Relaxed structures: F-43m GaP(100) on P42/nmc ZrO2(100)

4 cells of GaP(100) on 3 of ZrO2(100), with [010] along [001]; the film is strained by −0.8% and −4.3% in the plane and +2.4% along its normal. The learned potential PET-MAD placed the film on the substrate, for up to three pairs of terminations. DFT then relaxed up to 6 Å on each side of the interface, with the rest of the substrate held and the rest of the film rigid, and the same atoms of each slab alone.

The strained slab of F-43m GaP(100) alone (28 Ga and 28 P atoms), relaxed in r2SCAN+rVV10:
56
Lattice="0 5.2012 0 -10.7875 0 0 0 0 30.24" pbc="T T F"
Ga -6.264 0.082 6.457
Ga -0.871 0.081 6.457
P -7.81 1.597 6.677
P -2.417 1.596 6.677
P -10.11 3.769 6.676
P -4.716 3.769 6.676
Ga -8.959 0.081 8.142
Ga -3.566 0.081 8.143
Ga -6.262 2.682 8.161
Ga -0.868 2.682 8.161
P -10.308 1.374 9.558
P -4.914 1.375 9.558
P -7.61 3.988 9.558
P -2.216 3.988 9.558
Ga -6.261 0.079 10.949
Ga -0.867 0.079 10.949
Ga -8.957 2.68 10.943
Ga -3.563 2.68 10.943
P -7.609 1.379 12.335
P -2.215 1.379 12.335
P -10.306 3.979 12.335
P -4.912 3.979 12.335
Ga -8.957 0.079 13.727
Ga -3.564 0.079 13.727
Ga -6.261 2.679 13.727
Ga -0.867 2.679 13.727
P -10.306 1.379 15.119
P -4.912 1.379 15.119
P -7.609 3.979 15.119
P -2.215 3.979 15.119
Ga -6.261 0.079 16.51
Ga -0.867 0.079 16.51
Ga -8.957 2.679 16.51
Ga -3.564 2.679 16.51
P -7.609 1.379 17.902
P -2.215 1.379 17.902
P -10.306 3.979 17.902
P -4.912 3.979 17.902
Ga -8.957 0.079 19.285
Ga -3.563 0.079 19.285
Ga -6.259 2.679 19.3
Ga -0.866 2.679 19.3
P -10.303 1.367 20.673
P -4.909 1.367 20.673
P -7.611 3.99 20.675
P -2.217 3.99 20.675
Ga -6.259 0.079 22.099
Ga -0.866 0.079 22.099
Ga -8.96 2.68 22.076
Ga -3.566 2.68 22.076
P -7.41 1.593 23.559
P -2.016 1.593 23.559
P -10.506 3.766 23.56
P -5.112 3.766 23.56
Ga -8.953 0.075 23.724
Ga -3.56 0.075 23.724

The interface (28 Ga, 66 O, 28 P and 33 Zr atoms), relaxed in r2SCAN+rVV10:
155
Lattice="0 5.2012 0 -10.7875 0 0 0 0 53.76" pbc="T T F"
O -8.991 0.977 7.291
O -5.395 0.977 7.291
O -1.799 0.977 7.291
O -8.99 3.428 7.346
O -5.395 3.428 7.346
O -1.799 3.428 7.346
Zr -7.192 2.107 7.63
Zr -3.596 2.107 7.63
Zr 0 2.107 7.63
Zr -8.989 4.759 8.896
Zr -5.393 4.759 8.896
Zr -1.797 4.759 8.896
O -10.786 0.749 9.15
O -7.19 0.749 9.15
O -3.594 0.749 9.15
O -7.193 3.389 9.183
O -3.597 3.389 9.183
O -0.001 3.389 9.183
O -8.992 4.185 10.96
O -5.396 4.185 10.96
O -1.8 4.185 10.96
O -8.989 1.598 11.114
O -5.393 1.598 11.114
O -1.797 1.598 11.114
Zr -10.785 2.546 11.117
Zr -7.189 2.546 11.117
Zr -3.593 2.546 11.117
Zr -8.99 0 12.802
Zr -5.394 0 12.802
Zr -1.798 0 12.802
O -7.192 1.041 12.802
O -3.596 1.041 12.802
O 0 1.041 12.802
O -7.192 3.642 12.802
O -3.596 3.642 12.802
O 0 3.642 12.802
O -8.99 1.559 14.6
O -5.394 1.559 14.6
O -1.798 1.559 14.6
Zr -7.192 2.601 14.6
Zr -3.596 2.601 14.6
Zr 0 2.601 14.6
O -8.99 4.16 14.6
O -5.394 4.16 14.6
O -1.798 4.16 14.6
Zr -8.99 0 16.398
Zr -5.394 0 16.398
Zr -1.798 0 16.398
O -7.192 1.041 16.398
O -3.596 1.041 16.398
O 0 1.041 16.398
O -7.192 3.642 16.398
O -3.596 3.642 16.398
O 0 3.642 16.398
O -8.99 1.559 18.196
O -5.394 1.559 18.196
O -1.798 1.559 18.196
Zr -7.192 2.601 18.196
Zr -3.596 2.601 18.196
Zr 0 2.601 18.196
O -8.99 4.16 18.196
O -5.394 4.16 18.196
O -1.798 4.16 18.196
Zr -8.99 0 19.994
Zr -5.394 0 19.994
Zr -1.798 0 19.994
O -7.192 1.041 19.994
O -3.596 1.041 19.994
O 0 1.041 19.994
O -7.192 3.642 19.994
O -3.596 3.642 19.994
O 0 3.642 19.994
O -1.793 1.642 21.608
Zr -0.007 2.566 21.726
O -8.993 1.524 21.816
O -5.349 1.565 21.812
Zr -7.187 2.576 21.772
Zr -3.551 2.61 21.791
O -8.988 4.146 21.753
O -5.428 4.162 21.811
O -1.835 4.189 21.846
O -0.065 0.908 23.529
O -7.139 0.99 23.468
O -3.436 0.983 23.539
Zr -5.295 0.036 23.588
O -10.732 3.526 23.572
O -7.361 3.618 23.6
Zr -8.952 5.166 23.57
O -3.674 3.633 23.725
Zr -1.771 4.844 23.844
O -8.888 1.584 25.047
O -5.324 1.635 25.086
Zr -0.048 2.216 25.193
Zr -7.088 2.494 25.237
O -1.719 1.041 25.411
Zr -3.341 2.251 25.36
O -1.678 3.558 25.469
O -5.901 4.346 25.498
O -9.289 4.145 25.648
P -4.918 4.003 26.843
P -9.943 5.155 26.817
Ga -3.687 0.787 27.832
Ga -8.36 1.033 28.2
Ga -6.483 2.942 28.301
Ga -0.362 3.814 28.367
P -2.244 4.687 29.354
P -10.178 2.013 29.451
P -4.878 1.866 29.585
P -7.502 4.587 29.615
Ga -0.859 0.736 30.836
Ga -3.489 3.283 30.817
Ga -6.159 0.628 31.03
Ga -8.916 3.337 30.959
P -7.561 1.988 32.317
P -2.164 2.015 32.275
P -4.792 4.533 32.331
P -10.299 4.634 32.284
Ga -8.899 0.69 33.691
Ga -3.506 0.69 33.691
Ga -6.203 3.291 33.691
Ga -0.809 3.291 33.691
P -10.248 1.99 35.083
P -4.854 1.99 35.083
P -7.551 4.591 35.083
P -2.157 4.591 35.083
Ga -6.203 0.69 36.474
Ga -0.809 0.69 36.474
Ga -8.899 3.291 36.474
Ga -3.506 3.291 36.474
P -7.551 1.99 37.866
P -2.157 1.99 37.866
P -10.248 4.591 37.866
P -4.854 4.591 37.866
Ga -8.899 0.69 39.258
Ga -3.506 0.69 39.258
Ga -6.203 3.291 39.258
Ga -0.809 3.291 39.258
P -10.246 1.992 40.626
P -4.852 1.992 40.626
P -7.548 4.593 40.655
P -2.155 4.593 40.655
Ga -6.179 0.705 42.031
Ga -0.785 0.705 42.031
Ga -8.918 3.28 42.028
Ga -3.524 3.28 42.028
P -7.546 1.997 43.423
P -2.152 1.997 43.423
P -10.243 4.594 43.457
P -4.849 4.594 43.457
Ga -8.579 0.391 44.767
Ga -3.185 0.391 44.767
Ga -6.505 3.595 44.776
Ga -1.111 3.595 44.776
P -7.548 4.595 46.478
P -2.155 4.595 46.478

The strained slab of F-43m GaP(100) alone (28 Ga and 28 P atoms), relaxed in r2SCAN+rVV10:
56
Lattice="0 5.2012 0 -10.7875 0 0 0 0 33.6" pbc="T T F"
P -5.676 4.739 6.898
P -9.946 0.811 7.709
Ga -7.494 0.882 7.931
Ga -6.474 3.098 8.435
Ga -4.193 0.304 8.454
Ga -0.172 4.082 8.674
P -10.242 2.027 9.562
P -2.25 4.659 9.572
P -4.85 2.038 9.806
P -7.495 4.639 9.876
Ga -0.89 0.783 11.037
Ga -8.833 3.274 11.13
Ga -3.423 3.291 11.112
Ga -6.125 0.672 11.225
P -10.286 4.607 12.434
P -2.127 2.013 12.535
P -7.517 1.992 12.55
P -4.769 4.567 12.551
Ga -8.871 0.697 13.908
Ga -3.477 0.697 13.908
Ga -6.174 3.298 13.908
Ga -0.78 3.298 13.908
P -10.219 1.997 15.3
P -4.826 1.997 15.3
P -7.523 4.598 15.3
P -2.129 4.598 15.3
Ga -6.174 0.697 16.692
Ga -0.78 0.697 16.692
Ga -8.871 3.298 16.692
Ga -3.477 3.298 16.692
P -7.523 1.997 18.083
P -2.129 1.997 18.083
P -10.219 4.598 18.083
P -4.826 4.598 18.083
Ga -8.871 0.697 19.475
Ga -3.477 0.697 19.475
Ga -6.174 3.298 19.475
Ga -0.78 3.298 19.475
P -10.217 1.999 20.843
P -4.824 1.999 20.843
P -7.52 4.6 20.872
P -2.126 4.6 20.872
Ga -6.15 0.712 22.248
Ga -0.757 0.712 22.248
Ga -8.889 3.287 22.246
Ga -3.496 3.287 22.246
P -7.517 2.004 23.64
P -2.123 2.004 23.64
P -10.214 4.601 23.674
P -4.821 4.601 23.674
Ga -8.55 0.398 24.984
Ga -3.157 0.398 24.984
Ga -6.476 3.602 24.993
Ga -1.082 3.602 24.993
P -7.52 4.602 26.695
P -2.126 4.602 26.695
